Relaxed structures: P6/mmm ScB2(10-11) on Fm-3m Au(100)

3 cells of ScB2(10-11) on 5 of Au(100), with [01-1-1] along [01-3]; the film is strained by +3.1% and −2.5% in the plane and −0.1% along its normal. The learned potential PET-MAD placed the film on the substrate, for up to three pairs of terminations. DFT then relaxed up to 6 Å on each side of the interface, with the rest of the substrate held and the rest of the film rigid, and the same atoms of each slab alone.

The interface (30 Au, 36 B and 18 Sc atoms), relaxed in r2SCAN+rVV10:
84
Lattice="2.9074 5.8147 0 -5.8147 2.9074 0 0 0 38.4" pbc="T T F"
Au -1.451 1.448 7.482
Au -4.358 4.355 7.482
Au -1.451 4.355 7.482
Au 1.456 4.355 7.482
Au -1.451 7.262 7.482
Au -2.906 2.9 9.52
Au 0.001 2.9 9.52
Au -2.906 5.807 9.52
Au 0.001 5.807 9.52
Au -2.906 8.715 9.52
Au -1.447 1.457 11.587
Au -4.354 4.364 11.587
Au -1.447 4.364 11.587
Au 1.46 4.364 11.587
Au -1.447 7.271 11.587
Au -5.805 2.905 13.635
Au -2.915 2.919 13.643
Au 0.001 2.907 13.619
Au -2.888 5.81 13.634
Au 0.002 5.835 13.632
Au 1.468 4.321 15.622
Au -1.437 1.473 15.663
Au -4.382 4.366 15.742
Au -1.47 4.381 15.67
Au -1.444 7.319 15.746
Au 0.048 5.745 17.617
Au -2.862 2.997 17.806
Au -2.992 5.925 17.799
Au 0.004 0.016 17.863
Au -0.053 2.846 17.857
B -1.611 3.434 19.758
B -0.641 0.531 19.895
B -2.588 6.327 19.899
Sc -4.074 4.274 19.988
Sc 0.862 4.289 20.015
Sc -0.201 7.141 20.004
B -0.627 2.164 20.423
B -1.59 5.044 20.456
B -2.568 7.956 20.489
B -4.353 2.534 21.848
B 0.477 2.537 21.84
B -0.491 5.422 21.854
Sc -1.94 3.332 22.198
Sc -2.912 6.228 22.227
Sc 1.931 6.242 22.216
B -4.328 4.155 22.554
B 0.523 4.156 22.56
B -0.448 7.058 22.557
B -2.278 1.608 23.997
B -3.248 4.512 23.995
B 1.598 4.513 24.001
Sc -4.678 2.423 24.332
Sc 0.168 2.423 24.331
Sc -0.8 5.331 24.337
B -2.23 3.237 24.705
B -3.199 6.145 24.705
B 1.647 6.145 24.705
B -0.174 0.692 26.143
B -1.143 3.6 26.143
B -2.112 6.507 26.143
Sc -2.585 1.507 26.494
Sc -3.554 4.415 26.494
Sc 1.292 4.415 26.494
B -0.129 2.322 26.845
B -1.098 5.23 26.845
B -2.067 8.137 26.845
B -3.911 2.677 28.301
B 0.935 2.677 28.301
B -0.034 5.585 28.301
Sc -0.499 0.587 28.591
Sc -1.468 3.494 28.591
Sc -2.437 6.402 28.591
B -3.886 4.3 29.004
B 0.96 4.3 29.004
B -0.009 7.208 29.004
B -1.776 1.773 30.481
B -2.745 4.68 30.481
B 2.1 4.68 30.481
Sc -4.2 2.583 30.829
Sc 0.646 2.583 30.829
Sc -0.323 5.49 30.829
B -0.743 0.5 30.936
B -1.712 3.408 30.936
B -2.681 6.315 30.936

The strained slab of P6/mmm ScB2(10-11) alone (36 B and 18 Sc atoms), relaxed in r2SCAN+rVV10:
54
Lattice="2.9074 5.8147 0 -5.8147 2.9074 0 0 0 25.6" pbc="T T F"
B -0.734 0.516 7.289
B -1.703 3.425 7.29
B -2.672 6.332 7.289
Sc -4.068 4.251 7.381
Sc 0.777 4.251 7.381
Sc -0.192 7.158 7.381
B -0.669 2.154 7.759
B -1.638 5.062 7.76
B -2.607 7.968 7.76
B -4.359 2.539 9.213
B 0.486 2.539 9.212
B -0.482 5.446 9.213
Sc -1.954 3.341 9.613
Sc -2.923 6.248 9.613
Sc 1.923 6.248 9.613
B -4.338 4.161 9.918
B 0.508 4.161 9.918
B -0.462 7.068 9.917
B -2.295 1.611 11.372
B -3.264 4.519 11.372
B 1.582 4.519 11.372
Sc -4.698 2.426 11.707
Sc 0.147 2.426 11.707
Sc -0.822 5.333 11.707
B -2.254 3.24 12.083
B -3.223 6.147 12.083
B 1.623 6.147 12.083
B -0.198 0.695 13.521
B -1.167 3.603 13.521
B -2.136 6.51 13.521
Sc -2.609 1.51 13.872
Sc -3.578 4.417 13.872
Sc 1.268 4.417 13.872
B -0.153 2.325 14.223
B -1.122 5.232 14.223
B -2.091 8.14 14.223
B -3.935 2.68 15.678
B 0.911 2.68 15.678
B -0.058 5.588 15.678
Sc -0.523 0.59 15.969
Sc -1.492 3.497 15.969
Sc -2.461 6.404 15.969
B -3.91 4.303 16.381
B 0.936 4.303 16.381
B -0.033 7.21 16.381
B -1.8 1.776 17.858
B -2.769 4.683 17.858
B 2.076 4.683 17.858
Sc -4.224 2.586 18.206
Sc 0.622 2.586 18.206
Sc -0.348 5.493 18.206
B -0.767 0.503 18.313
B -1.736 3.411 18.313
B -2.705 6.318 18.313
